Relaxed structures from a DFT study of AlMe2(OiPr) adsorbed on fluorinated β-Ga2O3(010), with 2.9 terminal F and 8.7 bridging F per nm²

They can include metastable forms and reference structures, such as a clean host or a free molecule. Learned potentials proposed many of the starting structures, and made any amorphous part.

A slab (AlC5F32Ga48H13O57), relaxed in r2SCAN+rVV10 with the first 48 atoms held:
156
Lattice="11.595 0 0 -2.9132 11.8541 0 0 0 34" pbc="T T F"
F 0.421 1.846 5.002
F 6.207 1.847 5.006
F 2.45 10.017 5.001
F 8.243 10.016 5
F 1.438 5.93 5.186
F 7.235 5.929 5.186
F 4.337 5.929 5.371
F 10.134 5.93 5.371
Ga 0.072 5.023 6.224
Ga 5.868 5.022 6.224
Ga 2.802 6.839 6.224
Ga 8.6 6.838 6.224
F 1.545 0.019 6.572
F 7.342 0.02 6.572
Ga 1.179 1.976 6.566
Ga 6.975 1.976 6.567
O 1.456 3.825 6.609
F 4.438 3.794 6.647
O 7.253 3.825 6.608
F 10.237 3.793 6.646
O 1.418 8.035 6.608
O 7.216 8.034 6.609
F -1.565 8.067 6.646
F 4.232 8.066 6.645
Ga 1.692 9.885 6.566
Ga 7.489 9.884 6.566
F 1.327 11.842 6.574
F 7.125 11.844 6.573
O 0.003 5.939 7.832
O 2.871 5.923 7.832
O 5.801 5.938 7.832
O 8.669 5.922 7.832
O 2.711 2.022 7.922
O 8.508 2.022 7.923
Ga 2.882 4.02 7.894
Ga 8.68 4.019 7.893
Ga -0.009 7.841 7.893
Ga 5.79 7.84 7.894
O 0.161 9.838 7.921
O 5.959 9.839 7.92
Ga 4.268 1.071 8.055
Ga 10.066 1.071 8.054
O 0.104 1.823 8.086
O 5.9 1.823 8.087
O 2.77 10.037 8.085
O 8.567 10.038 8.085
Ga -1.396 10.79 8.053
Ga 4.402 10.79 8.053
Ga 5.765 4.845 9.315
Ga -0.038 4.851 9.323
Ga 2.908 7.022 9.31
Ga 8.707 7.01 9.324
O 4.161 3.962 9.371
O 9.954 3.967 9.377
O -1.282 7.887 9.38
O 4.518 7.892 9.383
O 7.335 3.843 9.473
O 1.538 3.852 9.466
O 1.336 8.016 9.464
O 7.131 8.011 9.473
O 4.256 0.063 9.583
O 10.064 0.056 9.584
Ga 7.143 1.845 9.566
Ga 1.339 1.859 9.559
Ga 1.534 10.006 9.557
Ga 7.327 9.999 9.561
O -1.399 11.802 9.585
O 4.409 11.786 9.608
O 2.827 5.993 10.848
Ga 2.981 4.079 10.879
Ga 8.782 4.068 10.897
O 0.075 5.871 10.862
O 5.857 5.868 10.857
O 8.612 5.986 10.864
Ga -0.107 7.787 10.903
Ga 5.689 7.783 10.905
O 2.781 2.092 10.981
O 8.588 2.075 10.989
O 0.075 9.783 10.972
O 5.873 9.773 11
Ga 4.355 1.089 11.12
Ga 10.159 1.079 11.124
O 5.977 1.936 11.086
O 0.163 1.972 11.075
O 2.701 9.909 11.07
O 8.497 9.886 11.078
Ga -1.499 10.778 11.124
Ga 4.304 10.792 11.185
O 4.216 4.101 12.357
O 10.026 4.122 12.381
Ga 5.858 4.827 12.364
Ga 0.056 4.887 12.406
Ga 2.826 7.019 12.361
Ga 8.649 7.006 12.393
O -1.307 7.723 12.4
O 4.472 7.736 12.426
O 1.606 3.921 12.531
O 7.417 3.895 12.517
O 7.071 7.928 12.528
O 1.263 7.95 12.484
Ga 1.408 9.964 12.537
O 1.441 0.018 12.611
O 4.286 0.011 12.604
Ga 1.434 1.918 12.553
Ga 7.235 1.881 12.587
Ga 7.207 9.943 12.557
O 7.209 11.844 12.611
O 4.342 11.835 12.721
F 2.952 9.751 13.731
F -0.114 2.146 13.817
O 8.675 2.11 13.847
F 5.665 2.19 13.772
F 2.815 5.925 13.841
F 8.766 9.721 13.79
O -0.008 9.756 13.831
O 2.848 2.122 13.854
Ga 3.127 3.964 13.864
Ga 8.932 3.95 13.88
F 0.108 5.937 13.918
F 5.87 5.906 13.855
F 8.555 5.9 13.859
Ga -0.213 7.903 13.949
Ga 5.601 7.873 13.916
O 5.811 9.718 13.864
Ga 4.218 0.923 14.215
Ga 10.059 0.905 14.216
Ga -1.403 10.942 14.209
Ga 4.407 10.9 14.372
H 1.937 7.919 14.749
F 5.635 0.097 15.094
F 8.672 11.846 15.079
H 7.744 7.586 15.19
F 2.815 0.007 15.263
F 8.774 0.019 15.285
F -1.272 7.792 15.352
F 9.557 4.133 15.504
F 3.77 4.154 15.485
O 5.053 7.597 15.711
C 1.854 7.957 15.835
H 6.762 5.304 15.917
H 1.169 8.757 16.128
H 7.297 9.039 16.127
F 4.09 10.055 16.051
H 1.481 7.003 16.212
C 7.426 7.957 16.172
C 6.179 7.259 16.643
Al 3.624 8.408 16.578
C 6.315 5.763 16.797
H 8.268 7.724 16.824
H 5.347 5.297 16.975
H 6.971 5.56 17.646
H 5.872 7.684 17.599
C 3.751 8.35 18.52
H 3.857 7.333 18.908
H 2.819 8.742 18.941
H 4.562 8.948 18.943

A slab (AlC5F32Ga48H13O57), relaxed in r2SCAN+rVV10 with the first 48 atoms held:
156
Lattice="11.595 0 0 -2.9132 11.8541 0 0 0 34" pbc="T T F"
F 0.421 1.846 5.002
F 6.207 1.847 5.006
F 2.45 10.017 5.001
F 8.243 10.016 5
F 1.438 5.93 5.186
F 7.235 5.929 5.186
F 4.337 5.929 5.371
F 10.134 5.93 5.371
Ga 0.072 5.023 6.224
Ga 5.868 5.022 6.224
Ga 2.802 6.839 6.224
Ga 8.6 6.838 6.224
F 1.545 0.019 6.572
F 7.342 0.02 6.572
Ga 1.179 1.976 6.566
Ga 6.975 1.976 6.567
O 1.456 3.825 6.609
F 4.438 3.794 6.647
O 7.253 3.825 6.608
F 10.237 3.793 6.646
O 1.418 8.035 6.608
O 7.216 8.034 6.609
F -1.565 8.067 6.646
F 4.232 8.066 6.645
Ga 1.692 9.885 6.566
Ga 7.489 9.884 6.566
F 1.327 11.842 6.574
F 7.125 11.844 6.573
O 0.003 5.939 7.832
O 2.871 5.923 7.832
O 5.801 5.938 7.832
O 8.669 5.922 7.832
O 2.711 2.022 7.922
O 8.508 2.022 7.923
Ga 2.882 4.02 7.894
Ga 8.68 4.019 7.893
Ga -0.009 7.841 7.893
Ga 5.79 7.84 7.894
O 0.161 9.838 7.921
O 5.959 9.839 7.92
Ga 4.268 1.071 8.055
Ga 10.066 1.071 8.054
O 0.104 1.823 8.086
O 5.9 1.823 8.087
O 2.77 10.037 8.085
O 8.567 10.038 8.085
Ga -1.396 10.79 8.053
Ga 4.402 10.79 8.053
Ga 5.765 4.845 9.315
Ga -0.038 4.851 9.323
Ga 2.908 7.022 9.31
Ga 8.707 7.01 9.324
O 4.161 3.962 9.371
O 9.954 3.967 9.377
O -1.282 7.887 9.38
O 4.518 7.892 9.383
O 7.335 3.843 9.473
O 1.538 3.852 9.466
O 1.336 8.016 9.464
O 7.131 8.011 9.472
O 4.256 0.063 9.583
O 10.064 0.057 9.584
Ga 7.143 1.845 9.566
Ga 1.339 1.859 9.559
Ga 1.534 10.006 9.557
Ga 7.327 9.999 9.561
O -1.399 11.802 9.585
O 4.409 11.786 9.608
O 2.827 5.993 10.847
Ga 2.981 4.079 10.879
Ga 8.782 4.069 10.897
O 0.075 5.871 10.862
O 5.857 5.869 10.857
O 8.613 5.987 10.864
Ga -0.107 7.787 10.903
Ga 5.688 7.783 10.905
O 2.781 2.092 10.981
O 8.588 2.075 10.989
O 0.075 9.783 10.972
O 5.873 9.773 10.999
Ga 4.355 1.089 11.12
Ga 10.159 1.079 11.124
O 5.977 1.936 11.086
O 0.163 1.972 11.075
O 2.701 9.909 11.071
O 8.497 9.886 11.078
Ga -1.499 10.778 11.124
Ga 4.304 10.792 11.185
O 4.216 4.101 12.357
O 10.026 4.122 12.381
Ga 5.859 4.827 12.364
Ga 0.056 4.887 12.406
Ga 2.826 7.019 12.361
Ga 8.649 7.007 12.393
O -1.307 7.723 12.401
O 4.472 7.737 12.426
O 1.606 3.921 12.531
O 7.417 3.895 12.517
O 7.071 7.928 12.528
O 1.263 7.951 12.484
Ga 1.408 9.965 12.537
O 1.441 0.018 12.611
O 4.285 0.011 12.604
Ga 1.434 1.918 12.553
Ga 7.235 1.882 12.587
Ga 7.207 9.943 12.557
O 7.209 11.845 12.611
O 4.341 11.835 12.721
F 2.952 9.751 13.732
F -0.114 2.146 13.817
O 8.675 2.11 13.847
F 5.665 2.191 13.772
F 2.815 5.925 13.841
F 8.765 9.722 13.789
O -0.008 9.756 13.832
O 2.848 2.123 13.855
Ga 3.127 3.964 13.864
Ga 8.932 3.95 13.88
F 0.109 5.937 13.918
F 5.869 5.907 13.855
F 8.554 5.901 13.859
Ga -0.212 7.903 13.949
Ga 5.601 7.873 13.916
O 5.81 9.719 13.864
Ga 4.218 0.923 14.215
Ga 10.059 0.906 14.216
Ga -1.403 10.943 14.209
Ga 4.407 10.9 14.372
H 1.938 7.912 14.751
F 5.635 0.097 15.094
F 8.672 11.846 15.079
H 7.747 7.594 15.19
F 2.815 0.008 15.263
F 8.774 0.019 15.285
F -1.274 7.791 15.352
F 9.559 4.133 15.504
F 3.773 4.154 15.484
O 5.054 7.6 15.71
C 1.854 7.957 15.836
H 6.761 5.309 15.914
H 1.171 8.76 16.125
H 7.295 9.046 16.127
F 4.089 10.056 16.053
H 1.48 7.006 16.218
C 7.426 7.964 16.171
C 6.18 7.263 16.642
Al 3.624 8.409 16.58
C 6.318 5.768 16.796
H 8.267 7.733 16.826
H 5.351 5.301 16.979
H 6.978 5.566 17.642
H 5.871 7.689 17.597
C 3.751 8.345 18.521
H 3.865 7.327 18.905
H 2.817 8.729 18.945
H 4.559 8.947 18.945

A slab (AlC5F32Ga48H13O57), relaxed in r2SCAN+rVV10 with the first 48 atoms held:
156
Lattice="11.595 0 0 -2.9132 11.8541 0 0 0 34" pbc="T T F"
F 0.421 1.846 5.002
F 6.207 1.847 5.006
F 2.45 10.017 5.001
F 8.243 10.016 5
F 1.438 5.93 5.186
F 7.235 5.929 5.186
F 4.337 5.929 5.371
F 10.134 5.93 5.371
Ga 0.072 5.023 6.224
Ga 5.868 5.022 6.224
Ga 2.802 6.839 6.224
Ga 8.6 6.838 6.224
F 1.545 0.019 6.572
F 7.342 0.02 6.572
Ga 1.179 1.976 6.566
Ga 6.975 1.976 6.567
O 1.456 3.825 6.609
F 4.438 3.794 6.647
O 7.253 3.825 6.608
F 10.237 3.793 6.646
O 1.418 8.035 6.608
O 7.216 8.034 6.609
F -1.565 8.067 6.646
F 4.232 8.066 6.645
Ga 1.692 9.885 6.566
Ga 7.489 9.884 6.566
F 1.327 11.842 6.574
F 7.125 11.844 6.573
O 0.003 5.939 7.832
O 2.871 5.923 7.832
O 5.801 5.938 7.832
O 8.669 5.922 7.832
O 2.711 2.022 7.922
O 8.508 2.022 7.923
Ga 2.882 4.02 7.894
Ga 8.68 4.019 7.893
Ga -0.009 7.841 7.893
Ga 5.79 7.84 7.894
O 0.161 9.838 7.921
O 5.959 9.839 7.92
Ga 4.268 1.071 8.055
Ga 10.066 1.071 8.054
O 0.104 1.823 8.086
O 5.9 1.823 8.087
O 2.77 10.037 8.085
O 8.567 10.038 8.085
Ga -1.396 10.79 8.053
Ga 4.402 10.79 8.053
Ga -0.046 4.848 9.318
Ga 5.764 4.844 9.318
Ga 2.908 7.015 9.319
Ga 8.709 7.019 9.31
O 4.154 3.974 9.379
O 9.953 3.952 9.372
O -1.282 7.897 9.373
O 4.516 7.89 9.377
O 7.327 3.83 9.472
O 1.536 3.861 9.462
O 1.342 8.024 9.47
O 7.131 8.01 9.468
O 4.258 0.069 9.593
O 10.062 0.055 9.578
Ga 7.138 1.831 9.574
Ga 1.343 1.865 9.554
Ga 1.547 10.015 9.57
Ga 7.321 10.001 9.555
O -1.395 11.808 9.579
O 4.406 11.772 9.624
O 8.616 5.963 10.826
Ga 8.768 4.045 10.887
Ga 2.966 4.099 10.885
O 0.06 5.882 10.85
O 5.862 5.86 10.863
O 2.817 6.018 10.874
Ga -0.096 7.798 10.885
Ga 5.685 7.778 10.893
O 2.781 2.099 10.982
O 8.578 2.064 10.994
O 0.083 9.786 10.979
O 5.879 9.775 10.993
Ga 4.348 1.089 11.141
Ga 10.158 1.085 11.109
O 5.985 1.907 11.104
O 0.156 1.986 11.06
O 2.7 9.926 11.101
O 8.507 9.888 11.064
Ga -1.49 10.785 11.114
Ga 4.312 10.796 11.227
Ga 8.644 6.962 12.349
O 4.198 4.115 12.366
O 10.005 4.131 12.371
Ga 5.843 4.827 12.38
Ga 0.044 4.881 12.384
Ga 2.838 7.049 12.403
O -1.341 7.742 12.364
O 4.502 7.723 12.417
Ga 1.429 1.931 12.534
O 1.592 3.924 12.495
O 7.406 3.904 12.523
O 7.095 7.907 12.487
O 1.255 7.958 12.527
Ga 7.232 9.952 12.529
O 1.431 0.029 12.592
O 4.253 0.044 12.646
O 10.139 0.001 12.593
Ga 7.212 1.853 12.626
Ga 1.41 9.999 12.574
O 4.34 11.798 12.807
O 8.667 2.108 13.844
F -0.114 2.191 13.804
F 5.661 2.184 13.764
F 2.674 5.903 13.836
O 5.863 9.698 13.822
F 8.768 9.698 13.802
O -0.032 9.762 13.833
F 2.859 9.787 13.803
O 2.79 2.164 13.882
Ga 8.909 3.947 13.866
Ga 3.103 3.992 13.869
F 0.037 5.937 13.886
F 5.822 5.885 13.903
F 8.556 5.929 13.865
Ga 5.7 7.846 13.882
Ga -0.249 7.915 13.865
Ga 10.097 0.938 14.189
Ga -1.419 10.958 14.196
Ga 4.134 0.964 14.269
Ga 4.479 10.813 14.442
F 0.033 0.017 15.052
F 3.956 7.711 15.107
F 2.688 0.029 15.288
F 9.015 0.037 15.346
H 8.29 7.79 15.337
F 5.327 0.262 15.378
F 9.522 4.145 15.496
F 3.819 4.222 15.46
F -0.9 7.765 15.496
O 6.279 7.751 15.764
C 7.675 7.808 16.233
H 7.63 9.968 16.342
C 4.205 10.284 16.332
H 7.716 5.674 16.516
H 3.331 9.632 16.454
Al 4.747 7.968 16.599
H 5.186 9.911 16.697
C 7.893 9.111 16.965
H 4.023 11.137 16.982
C 7.955 6.583 17.065
H 8.946 9.195 17.241
H 9.017 6.548 17.308
H 7.309 9.142 17.892
H 7.378 6.604 17.995
C 4.225 7.353 18.332
H 4.329 6.266 18.379
H 3.183 7.597 18.549
H 4.838 7.783 19.127

A slab (AlC5F32Ga48H13O57), relaxed in r2SCAN+rVV10 with the first 48 atoms held:
156
Lattice="11.595 0 0 -2.9132 11.8541 0 0 0 34" pbc="T T F"
F 0.421 1.846 5.002
F 6.207 1.847 5.006
F 2.45 10.017 5.001
F 8.243 10.016 5
F 1.438 5.93 5.186
F 7.235 5.929 5.186
F 4.337 5.929 5.371
F 10.134 5.93 5.371
Ga 0.072 5.023 6.224
Ga 5.868 5.022 6.224
Ga 2.802 6.839 6.224
Ga 8.6 6.838 6.224
F 1.545 0.019 6.572
F 7.342 0.02 6.572
Ga 1.179 1.976 6.566
Ga 6.975 1.976 6.567
O 1.456 3.825 6.609
F 4.438 3.794 6.647
O 7.253 3.825 6.608
F 10.237 3.793 6.646
O 1.418 8.035 6.608
O 7.216 8.034 6.609
F -1.565 8.067 6.646
F 4.232 8.066 6.645
Ga 1.692 9.885 6.566
Ga 7.489 9.884 6.566
F 1.327 11.842 6.574
F 7.125 11.844 6.573
O 0.003 5.939 7.832
O 2.871 5.923 7.832
O 5.801 5.938 7.832
O 8.669 5.922 7.832
O 2.711 2.022 7.922
O 8.508 2.022 7.923
Ga 2.882 4.02 7.894
Ga 8.68 4.019 7.893
Ga -0.009 7.841 7.893
Ga 5.79 7.84 7.894
O 0.161 9.838 7.921
O 5.959 9.839 7.92
Ga 4.268 1.071 8.055
Ga 10.066 1.071 8.054
O 0.104 1.823 8.086
O 5.9 1.823 8.087
O 2.77 10.037 8.085
O 8.567 10.038 8.085
Ga -1.396 10.79 8.053
Ga 4.402 10.79 8.053
Ga -0.034 4.844 9.317
Ga 5.748 4.85 9.32
Ga 2.908 7.008 9.324
Ga 8.71 7.011 9.338
O 4.151 3.951 9.376
O 9.947 3.98 9.377
O -1.271 7.884 9.382
O 4.511 7.893 9.377
Ga 7.151 1.867 9.545
O 1.531 3.826 9.478
O 7.334 3.87 9.459
O 1.336 8.016 9.472
O 7.131 8.014 9.469
Ga 1.527 9.994 9.546
O 4.266 0.047 9.573
O 10.048 0.062 9.581
Ga 1.346 1.832 9.569
Ga 7.329 10.004 9.553
O -1.394 11.775 9.616
O 4.396 11.804 9.58
Ga 2.972 4.048 10.896
Ga 8.756 4.128 10.885
O 0.072 5.842 10.87
O 5.839 5.874 10.86
O 2.819 5.966 10.85
O 8.622 6.047 10.914
Ga -0.104 7.759 10.914
Ga 5.684 7.783 10.899
O 2.788 2.044 11.006
O 5.964 1.98 11.047
O 8.581 2.099 10.96
O 0.063 9.805 10.996
O 5.865 9.78 10.969
Ga 4.376 1.079 11.099
Ga 10.148 1.095 11.116
O 0.203 1.883 11.101
O 2.703 9.899 11.088
O 8.472 9.923 11.086
Ga 4.304 10.79 11.122
Ga -1.522 10.796 11.207
O 10.004 4.081 12.338
O 4.209 4.085 12.371
Ga 0.059 4.782 12.373
Ga 5.836 4.859 12.388
Ga 2.807 6.983 12.377
O -1.288 7.821 12.396
O 4.428 7.764 12.388
Ga 7.252 1.938 12.506
O 1.628 3.86 12.525
O 7.401 3.925 12.47
Ga 8.667 7.088 12.468
O 1.271 7.952 12.458
O 7.04 7.955 12.536
Ga 1.352 9.952 12.464
Ga 7.161 10.002 12.534
O 4.374 0.006 12.597
O 7.235 0.029 12.6
O 10.053 0.051 12.62
Ga 1.45 1.814 12.617
O -1.457 11.749 12.811
F -0.114 2.233 13.724
F 5.689 2.272 13.753
F 0.015 5.865 13.849
F 8.481 5.875 13.845
O 5.721 9.768 13.795
F 8.59 9.764 13.785
O 2.865 2.044 13.915
O 8.593 2.156 13.862
Ga 3.11 3.919 13.872
Ga 8.925 3.991 13.858
F 2.751 5.894 13.852
F 5.819 5.919 13.878
Ga 5.561 7.9 13.873
Ga -0.208 7.824 14.012
O 0.204 9.761 14.002
F 2.792 9.805 14.146
Ga 4.383 0.99 14.166
Ga 10.006 1.023 14.221
Ga 4.519 11.062 14.253
Ga -1.562 10.803 14.487
F 6.119 0.238 15.042
F -1.719 7.801 14.979
F 11.311 0.257 15.184
F 8.727 0.034 15.313
F 9.76 4.106 15.396
F 0.839 11.679 15.424
F 3.779 4.104 15.476
F 4.999 7.792 15.523
O 1.053 7.933 15.453
Al 1.431 9.73 15.484
H 0.817 5.96 15.94
H 3.221 6.602 16.276
C -1.482 10.5 16.403
C 1.084 6.866 16.485
H -0.718 9.772 16.686
H -2.448 10.079 16.676
H -1.319 11.436 16.931
C 2.471 6.702 17.055
H -0.959 7.237 17.094
H 3.362 9.626 17.128
C 2.366 10.084 17.154
H 2.492 11.149 17.346
C 0.03 7.133 17.538
H 2.489 5.787 17.65
H 2.743 7.532 17.705
H 1.862 9.652 18.021
H 0.269 8.03 18.113
H 0.007 6.292 18.233

A slab (AlC5F32Ga48H13O57), relaxed in r2SCAN+rVV10 with the first 48 atoms held:
156
Lattice="11.595 0 0 -2.9132 11.8541 0 0 0 34" pbc="T T F"
F 0.421 1.846 5.002
F 6.207 1.847 5.006
F 2.45 10.017 5.001
F 8.243 10.016 5
F 1.438 5.93 5.186
F 7.235 5.929 5.186
F 4.337 5.929 5.371
F 10.134 5.93 5.371
Ga 0.072 5.023 6.224
Ga 5.868 5.022 6.224
Ga 2.802 6.839 6.224
Ga 8.6 6.838 6.224
F 1.545 0.019 6.572
F 7.342 0.02 6.572
Ga 1.179 1.976 6.566
Ga 6.975 1.976 6.567
O 1.456 3.825 6.609
F 4.438 3.794 6.647
O 7.253 3.825 6.608
F 10.237 3.793 6.646
O 1.418 8.035 6.608
O 7.216 8.034 6.609
F -1.565 8.067 6.646
F 4.232 8.066 6.645
Ga 1.692 9.885 6.566
Ga 7.489 9.884 6.566
F 1.327 11.842 6.574
F 7.125 11.844 6.573
O 0.003 5.939 7.832
O 2.871 5.923 7.832
O 5.801 5.938 7.832
O 8.669 5.922 7.832
O 2.711 2.022 7.922
O 8.508 2.022 7.923
Ga 2.882 4.02 7.894
Ga 8.68 4.019 7.893
Ga -0.009 7.841 7.893
Ga 5.79 7.84 7.894
O 0.161 9.838 7.921
O 5.959 9.839 7.92
Ga 4.268 1.071 8.055
Ga 10.066 1.071 8.054
O 0.104 1.823 8.086
O 5.9 1.823 8.087
O 2.77 10.037 8.085
O 8.567 10.038 8.085
Ga -1.396 10.79 8.053
Ga 4.402 10.79 8.053
Ga -0.025 4.836 9.303
Ga 5.749 4.853 9.326
Ga 2.916 7.007 9.329
Ga 8.71 7.026 9.312
O 4.151 3.963 9.384
O 9.96 3.962 9.358
O -1.281 7.905 9.375
O 4.52 7.893 9.382
Ga 7.144 1.861 9.549
O 1.532 3.826 9.471
O 7.336 3.856 9.455
O 1.341 8.008 9.462
O 7.141 8.027 9.477
O 4.278 0.051 9.578
O 10.05 0.081 9.615
Ga 1.342 1.833 9.564
Ga 1.534 9.996 9.557
Ga 7.333 10.022 9.575
O -1.381 11.776 9.606
O 4.407 11.811 9.575
Ga 8.766 4.097 10.839
O 0.049 5.866 10.836
Ga 2.977 4.05 10.92
O 5.845 5.875 10.862
O 2.801 5.969 10.855
O 8.621 6.012 10.863
Ga -0.09 7.782 10.884
Ga 5.694 7.797 10.906
O 2.802 2.051 10.972
O 8.591 2.095 11.011
O 0.104 9.772 10.991
O 5.887 9.793 11
Ga 4.376 1.069 11.114
O 0.196 1.89 11.102
O 5.961 1.991 11.056
O 2.729 9.888 11.062
O 8.479 9.972 11.106
Ga 4.319 10.791 11.112
Ga 10.161 1.064 11.198
Ga -1.468 10.776 11.184
O 10.02 4.086 12.316
Ga 0.073 4.823 12.337
O 7.371 3.975 12.449
O 4.146 4.137 12.436
Ga 5.766 4.881 12.408
Ga 2.827 6.933 12.413
Ga 8.616 7.064 12.373
O 4.451 7.701 12.395
O -1.331 7.764 12.371
Ga 7.225 1.942 12.522
O 1.604 3.865 12.473
O 1.285 7.913 12.496
O 7.041 7.949 12.512
Ga 1.478 9.944 12.546
O 4.419 0.001 12.608
O 7.309 0.044 12.586
Ga 1.498 1.83 12.557
Ga 7.245 10.017 12.619
O -1.386 11.788 12.724
O 10.11 0.1 12.795
Ga 8.842 4.065 13.726
F -0.072 2.081 13.788
O 2.892 2.059 13.829
F 5.732 2.205 13.788
F 0.075 5.912 13.813
F 3.013 9.714 13.789
O 5.8 9.74 13.844
F 8.722 9.683 13.759
O 8.524 2.274 13.95
F 2.729 5.902 13.932
F 5.941 5.938 13.899
F 8.603 5.941 13.894
Ga -0.198 7.884 13.856
Ga 5.55 7.892 13.887
O 0.13 9.711 13.859
Ga 2.992 3.92 13.996
Ga 4.37 0.962 14.199
Ga 4.441 10.944 14.179
Ga 9.932 1.147 14.379
Ga -1.204 10.872 14.389
F 6.033 0.065 15.062
F 1.222 3.77 15.21
F 10.046 4.245 15.181
F 5.784 11.841 15.248
F 3.441 0.004 15.395
F 4.077 4.035 15.379
F -0.877 7.671 15.46
F 4.911 7.754 15.508
H 8.444 10.945 16.026
O 10.622 1.817 16.091
Al -0.224 3.508 16.108
C -2.073 11.083 16.091
H 1.095 0.19 16.524
H 8 1.953 16.681
H -1.665 10.286 16.716
H 9.763 0.257 17.116
C 9.962 1.304 17.329
H 0.134 5.566 17.401
C 8.658 2.041 17.546
C -0.049 4.536 17.729
H 8.834 3.098 17.756
H 0.272 0.938 18.296
H 0.81 4.24 18.336
H 8.138 1.613 18.406
H -0.927 4.561 18.375
C 10.895 1.377 18.519
H -0.562 2.393 18.882
H 10.45 0.792 19.327

The free adsorbate (AlC5H13O), relaxed in r2SCAN+rVV10:
20
AlC5H13O
Al -1.401 0.423 0.054
C -2.904 0.566 -1.165
H -3.759 -0.024 -0.82
H -2.651 0.228 -2.171
H -3.26 1.597 -1.241
C -1.449 0.859 1.953
H -2.442 1.165 2.291
H -0.758 1.671 2.197
H -1.144 0.007 2.568
C 2.371 0.454 -0.806
C 1.334 -0.342 -0.033
C 1.641 -1.831 -0.047
O 0.061 -0.125 -0.613
H 3.368 0.316 -0.382
H 2.132 1.518 -0.787
H 2.386 0.127 -1.848
H 1.332 0.005 1.013
H 0.89 -2.383 0.52
H 1.634 -2.199 -1.074
H 2.621 -2.033 0.391

A slab (F32Ga48O56), relaxed in r2SCAN+rVV10 with the first 48 atoms held:
136
Lattice="11.595 0 0 -2.9132 11.8541 0 0 0 27" pbc="T T F"
F 0.421 1.846 5.002
F 6.207 1.847 5.006
F 2.45 10.017 5.001
F 8.243 10.016 5
F 1.438 5.93 5.186
F 7.235 5.929 5.186
F 4.337 5.929 5.371
F 10.134 5.93 5.371
Ga 0.072 5.023 6.224
Ga 5.868 5.022 6.224
Ga 2.802 6.839 6.224
Ga 8.6 6.838 6.224
F 1.545 0.019 6.572
F 7.342 0.02 6.572
Ga 1.179 1.976 6.566
Ga 6.975 1.976 6.567
O 1.456 3.825 6.609
F 4.438 3.794 6.647
O 7.253 3.825 6.608
F 10.237 3.793 6.646
O 1.418 8.035 6.608
O 7.216 8.034 6.609
F -1.565 8.067 6.646
F 4.232 8.066 6.645
Ga 1.692 9.885 6.566
Ga 7.489 9.884 6.566
F 1.327 11.842 6.574
F 7.125 11.844 6.573
O 0.003 5.939 7.832
O 2.871 5.923 7.832
O 5.801 5.938 7.832
O 8.669 5.922 7.832
O 2.711 2.022 7.922
O 8.508 2.022 7.923
Ga 2.882 4.02 7.894
Ga 8.68 4.019 7.893
Ga -0.009 7.841 7.893
Ga 5.79 7.84 7.894
O 0.161 9.838 7.921
O 5.959 9.839 7.92
Ga 4.268 1.071 8.055
Ga 10.066 1.071 8.054
O 0.104 1.823 8.086
O 5.9 1.823 8.087
O 2.77 10.037 8.085
O 8.567 10.038 8.085
Ga -1.396 10.79 8.053
Ga 4.402 10.79 8.053
Ga -0.035 4.854 9.333
Ga 2.91 7.019 9.315
Ga 8.712 7.002 9.328
O 4.151 3.992 9.39
O 9.95 3.969 9.389
Ga 5.759 4.868 9.352
O -1.287 7.897 9.375
O 4.521 7.893 9.371
Ga 1.341 1.871 9.545
Ga 7.148 1.872 9.547
O 1.532 3.844 9.453
O 7.337 3.861 9.472
O 1.328 8.007 9.457
O 7.144 8.017 9.489
Ga 1.526 9.988 9.542
O 4.276 0.039 9.569
O 10.062 0.071 9.598
Ga 7.331 10.009 9.568
O -1.389 11.806 9.578
O 4.411 11.809 9.582
O 2.842 2.055 10.914
Ga 2.987 4.108 10.928
Ga 8.776 4.085 10.915
O 0.012 5.858 10.889
O 5.86 5.87 10.911
O 2.799 6.014 10.851
O 8.621 5.998 10.884
Ga -0.11 7.768 10.894
Ga 5.682 7.78 10.896
O 8.578 2.089 10.993
O 0.087 9.782 10.966
O 5.885 9.786 10.98
O 2.721 9.882 11.049
Ga 4.396 1.044 11.108
Ga 10.155 1.09 11.149
O 0.196 1.901 11.121
O 5.963 1.972 11.053
O 8.486 9.958 11.121
Ga -1.48 10.786 11.112
Ga 4.313 10.783 11.116
Ga 1.646 1.909 12.441
O 1.582 3.852 12.353
O 10.015 4.033 12.426
Ga 0.055 4.811 12.42
Ga 2.84 6.983 12.406
Ga 8.616 7.038 12.397
O 4.464 7.776 12.369
O -1.377 7.86 12.357
Ga 7.203 1.922 12.53
O 7.371 3.943 12.532
O 4.119 4.168 12.457
Ga 5.764 4.855 12.48
O 1.259 7.921 12.473
Ga 1.45 9.911 12.502
O 1.48 0.016 12.618
O 7.095 8.031 12.579
Ga 7.187 10.003 12.564
O 1.415 11.818 12.6
O 4.304 11.849 12.624
O 10.053 0.045 12.67
O 2.928 2.083 13.792
F 5.722 2.085 13.775
F 0.025 5.977 13.837
F 2.954 9.632 13.8
O 0.12 9.712 13.848
O 8.544 2.139 13.863
Ga 8.846 4.001 13.902
F 2.824 6.01 13.925
F 5.961 6.024 13.889
F 8.621 5.957 13.868
Ga -0.255 7.879 13.862
Ga 5.537 7.931 13.897
O 5.781 9.799 13.855
Ga 3.02 3.979 14.137
F 8.761 10.048 14.087
Ga 4.277 0.92 14.203
Ga -1.21 10.91 14.168
Ga 4.289 10.882 14.211
Ga 9.692 0.835 14.318
F 11.31 0.863 15.007
F 1.441 4.006 14.959
F 2.75 11.786 15.078
F 4.432 3.994 15.204
F 2.825 0.01 15.286
F -1.126 7.856 15.377
F 5.475 11.827 15.37
F 9.475 4.086 15.518
F 4.752 7.86 15.454
